Relaxed crystal structures

InGa2F9 (P321), relaxed in r2SCAN:
{"group": "P321", "cell": {"a": 5.001, "c": 7.007}, "sites": [["In", "1a", 0, 0, 0], ["Ga", "2d", "1/3", "2/3", 0.3469], ["F", "3f", 0.6174, 0, 0.5], ["F", "6g", 0.0504, 0.3457, 0.1871]]}

GdIn3Ga8F36 (P321), relaxed in r2SCAN:
{"group": "P321", "cell": {"a": 10.029, "c": 7.056}, "sites": [["Gd", "1a", 0, 0, 0], ["In", "3e", 0.5017, 0, 0], ["Ga", "2d", "1/3", "2/3", 0.6563], ["Ga", "6g", 0.1666, 0.3379, 0.3502], ["F", "3f", 0.3157, 0, 0.5], ["F", "3f", 0.8039, 0, 0.5], ["F", "6g", 0.3093, 0.5015, 0.5025], ["F", "6g", 0.0209, 0.1798, 0.1978], ["F", "6g", 0.5269, 0.1723, 0.1859], ["F", "6g", 0.03, 0.6777, 0.1845], ["F", "6g", 0.5207, 0.6689, 0.1885]]}

EuIn2Ga8HfF36 (C2), relaxed in r2SCAN:
{"group": "C2", "cell": {"a": 17.419, "b": 10.128, "c": 7.08, "beta": 90.05}, "sites": [["Eu", "2a", 0, 0.005, 0], ["Hf", "2a", 0, 0.5031, 0], ["In", "4c", 0.7491, 0.7485, 0.0004], ["Ga", "4c", 0.6688, 0.0022, 0.6511], ["Ga", "4c", 0.8314, 0.995, 0.3444], ["Ga", "4c", 0.0885, 0.7501, 0.3543], ["Ga", "4c", 0.0822, 0.252, 0.3559], ["F", "2b", 0, 0.3246, 0.5], ["F", "4c", 0.8381, 0.8402, 0.4984], ["F", "2b", 0, 0.7945, 0.5], ["F", "4c", 0.5983, 0.5981, 0.5037], ["F", "4c", 0.7505, 0.0586, 0.4987], ["F", "4c", 0.0966, 0.5947, 0.5008], ["F", "4c", 0.1516, 0.3505, 0.5019], ["F", "4c", 0.9083, 0.9223, 0.2024], ["F", "4c", 0.0805, 0.8959, 0.2057], ["F", "4c", 0.0076, 0.182, 0.2051], ["F", "4c", 0.9167, 0.4497, 0.1821], ["F", "4c", 0.8222, 0.6484, 0.1879], ["F", "4c", 0.267, 0.9061, 0.1889], ["F", "4c", 0.6593, 0.6969, 0.1873], ["F", "4c", 0.3243, 0.6432, 0.18], ["F", "4c", 0.0166, 0.656, 0.1775], ["F", "4c", 0.6651, 0.1837, 0.1884], ["F", "4c", 0.0713, 0.4095, 0.1786], ["F", "4c", 0.2581, 0.409, 0.186]]}

In3Ga8CmF36 (P321), relaxed in r2SCAN:
{"group": "P321", "cell": {"a": 10.026, "c": 7.072}, "sites": [["Cm", "1a", 0, 0, 0], ["In", "3e", 0.5027, 0, 0], ["Ga", "2d", "1/3", "2/3", 0.6571], ["Ga", "6g", 0.1663, 0.3393, 0.3512], ["F", "3f", 0.3189, 0, 0.5], ["F", "3f", 0.8029, 0, 0.5], ["F", "6g", 0.3097, 0.5018, 0.5033], ["F", "6g", 0.0174, 0.1824, 0.2015], ["F", "6g", 0.5274, 0.172, 0.1855], ["F", "6g", 0.0314, 0.68, 0.1834], ["F", "6g", 0.5187, 0.6674, 0.1889]]}

MnIn2Ga8HfF36 (C2), relaxed in r2SCAN:
{"group": "C2", "cell": {"a": 17.327, "b": 9.993, "c": 7.003, "beta": 89.92}, "sites": [["Mn", "2a", 0, 0.0011, 0], ["Hf", "2a", 0, 0.4999, 0], ["In", "4c", 0.7506, 0.7501, 0.0001], ["Ga", "4c", 0.6687, 0.0023, 0.644], ["Ga", "4c", 0.8355, 0.9982, 0.3371], ["Ga", "4c", 0.0855, 0.7566, 0.3477], ["Ga", "4c", 0.0815, 0.2438, 0.3478], ["F", "2b", 0, 0.3139, 0.5], ["F", "4c", 0.842, 0.8439, 0.4963], ["F", "2b", 0, 0.803, 0.5], ["F", "4c", 0.5952, 0.5938, 0.504], ["F", "4c", 0.7515, 0.0591, 0.493], ["F", "4c", 0.0958, 0.5974, 0.4966], ["F", "4c", 0.1506, 0.3483, 0.4967], ["F", "4c", 0.913, 0.9342, 0.1853], ["F", "4c", 0.0742, 0.9, 0.1911], ["F", "4c", 0.0118, 0.1655, 0.188], ["F", "4c", 0.9162, 0.4461, 0.1846], ["F", "4c", 0.8238, 0.6498, 0.1901], ["F", "4c", 0.2655, 0.9084, 0.1923], ["F", "4c", 0.6644, 0.6929, 0.1911], ["F", "4c", 0.3241, 0.6528, 0.1841], ["F", "4c", 0.0143, 0.6537, 0.1804], ["F", "4c", 0.6631, 0.1859, 0.1849], ["F", "4c", 0.0718, 0.4038, 0.1775], ["F", "4c", 0.2606, 0.4129, 0.1809]]}

GdIn3Ga8ClF35 (P1), relaxed in r2SCAN:
{"group": "P1", "cell": {"a": 10.152, "b": 10.07, "c": 7.075, "alpha": 88.69, "beta": 90.32, "gamma": 119.45}, "sites": [["Gd", "1a", -0.004, 0.9705, 0.9852], ["In", "1a", 0.5046, 0.0021, -0.0013], ["In", "1a", 0.0094, 0.5013, 0.0077], ["In", "1a", 0.4983, 0.4967, -0.0011], ["Ga", "1a", 0.3385, 0.6713, 0.6602], ["Ga", "1a", 0.6665, 0.3328, 0.3436], ["Ga", "1a", 0.1745, 0.3521, 0.3586], ["Ga", "1a", 0.6603, 0.8241, 0.3485], ["Ga", "1a", 0.171, 0.8358, 0.353], ["Ga", "1a", 0.3406, 0.168, 0.6499], ["Ga", "1a", 0.8226, 0.6494, 0.6482], ["Ga", "1a", 0.8381, 0.1673, 0.6507], ["Cl", "1a", 0.9856, 0.1944, 0.162], ["F", "1a", 0.3122, 0.0013, 0.5002], ["F", "1a", 0.0097, 0.3226, 0.5167], ["F", "1a", 0.6831, 0.6789, 0.4987], ["F", "1a", 0.7936, -0.0065, 0.4967], ["F", "1a", -0.0033, 0.7942, 0.5034], ["F", "1a", 0.2036, 0.2042, 0.5014], ["F", "1a", 0.3134, 0.5046, 0.5152], ["F", "1a", 0.4975, 0.8043, 0.4984], ["F", "1a", 0.1974, 0.6972, 0.5097], ["F", "1a", 0.5021, 0.306, 0.4944], ["F", "1a", 0.8049, 0.4925, 0.4987], ["F", "1a", 0.7013, 0.1978, 0.4985], ["F", "1a", 0.8179, 0.838, 0.1978], ["F", "1a", 0.1518, 0.9839, 0.2105], ["F", "1a", 0.1904, 0.0177, 0.8062], ["F", "1a", 0.8292, 0.8008, 0.8006], ["F", "1a", 0.9743, 0.1218, 0.7719], ["F", "1a", 0.5375, 0.1766, 0.1821], ["F", "1a", 0.8303, 0.3723, 0.1872], ["F", "1a", 0.6409, 0.4736, 0.1905], ["F", "1a", 0.1832, 0.5342, 0.8257], ["F", "1a", 0.3634, 0.831, 0.8158], ["F", "1a", 0.4782, 0.6466, 0.8125], ["F", "1a", 0.0391, 0.6901, 0.1751], ["F", "1a", 0.3236, 0.3635, 0.1886], ["F", "1a", 0.6401, 0.9636, 0.1849], ["F", "1a", 0.681, 0.0326, 0.8174], ["F", "1a", 0.3559, 0.319, 0.8197], ["F", "1a", 0.9621, 0.6354, 0.8181], ["F", "1a", 0.5248, 0.6686, 0.1854], ["F", "1a", 0.3307, 0.8645, 0.1881], ["F", "1a", 0.1644, 0.5097, 0.2116], ["F", "1a", 0.6634, 0.5092, 0.8105], ["F", "1a", 0.8707, 0.3245, 0.8221], ["F", "1a", 0.4833, 0.1484, 0.8056]]}

InGa2F9 (P-3c1), relaxed in r2SCAN:
{"group": "P-3c1", "cell": {"a": 5.026, "c": 13.657}, "sites": [["In", "2b", 0, 0, 0], ["Ga", "4d", "1/3", "2/3", 0.172], ["F", "6f", 0.6195, 0, 0.25], ["F", "12g", 0.0439, 0.3515, 0.0904]]}

GdIn3Ga8F36 (P3), relaxed in r2SCAN:
{"group": "P3", "cell": {"a": 10.672, "c": 6.567}, "sites": [["Ga", "1a", 0, 0, 0], ["Gd", "1b", "1/3", "2/3", 0.6511], ["Ga", "1c", "2/3", "1/3", 0.3779], ["In", "3d", 0.9899, 0.4961, 0.0223], ["Ga", "3d", 0.1565, 0.3124, 0.3393], ["Ga", "3d", 0.326, 0.1638, 0.6736], ["F", "3d", 0.0272, 0.2554, 0.568], ["F", "3d", 0.2462, 0.2117, 0.4499], ["F", "3d", 0.2929, 0.4728, 0.4834], ["F", "3d", 0.5005, 0.2078, 0.5303], ["F", "3d", 0.0314, 0.1555, 0.1748], ["F", "3d", 0.1608, 0.1214, 0.8359], ["F", "3d", 0.6408, 0.1808, 0.2041], ["F", "3d", 0.164, 0.5216, 0.8624], ["F", "3d", 0.2896, 0.3831, 0.1202], ["F", "3d", 0.4224, 0.356, 0.7691], ["F", "3d", 0.0687, 0.4202, 0.2548], ["F", "3d", 0.4039, 0.1156, 0.8975]]}

GdIn3Ga8F36 (P-3), relaxed in r2SCAN:
{"group": "P-3", "cell": {"a": 10.644, "c": 6.636}, "sites": [["Gd", "1a", 0, 0, 0], ["In", "3e", 0.5, 0, 0], ["Ga", "2d", "1/3", "2/3", 0.6617], ["Ga", "6g", 0.1668, 0.339, 0.3508], ["F", "6g", 0.0369, 0.1802, 0.1985], ["F", "6g", 0.0253, 0.2631, 0.5614], ["F", "6g", 0.2958, 0.5039, 0.5012], ["F", "6g", 0.1779, 0.5396, 0.8269], ["F", "6g", 0.2926, 0.4018, 0.1232], ["F", "6g", 0.0782, 0.441, 0.2472]]}
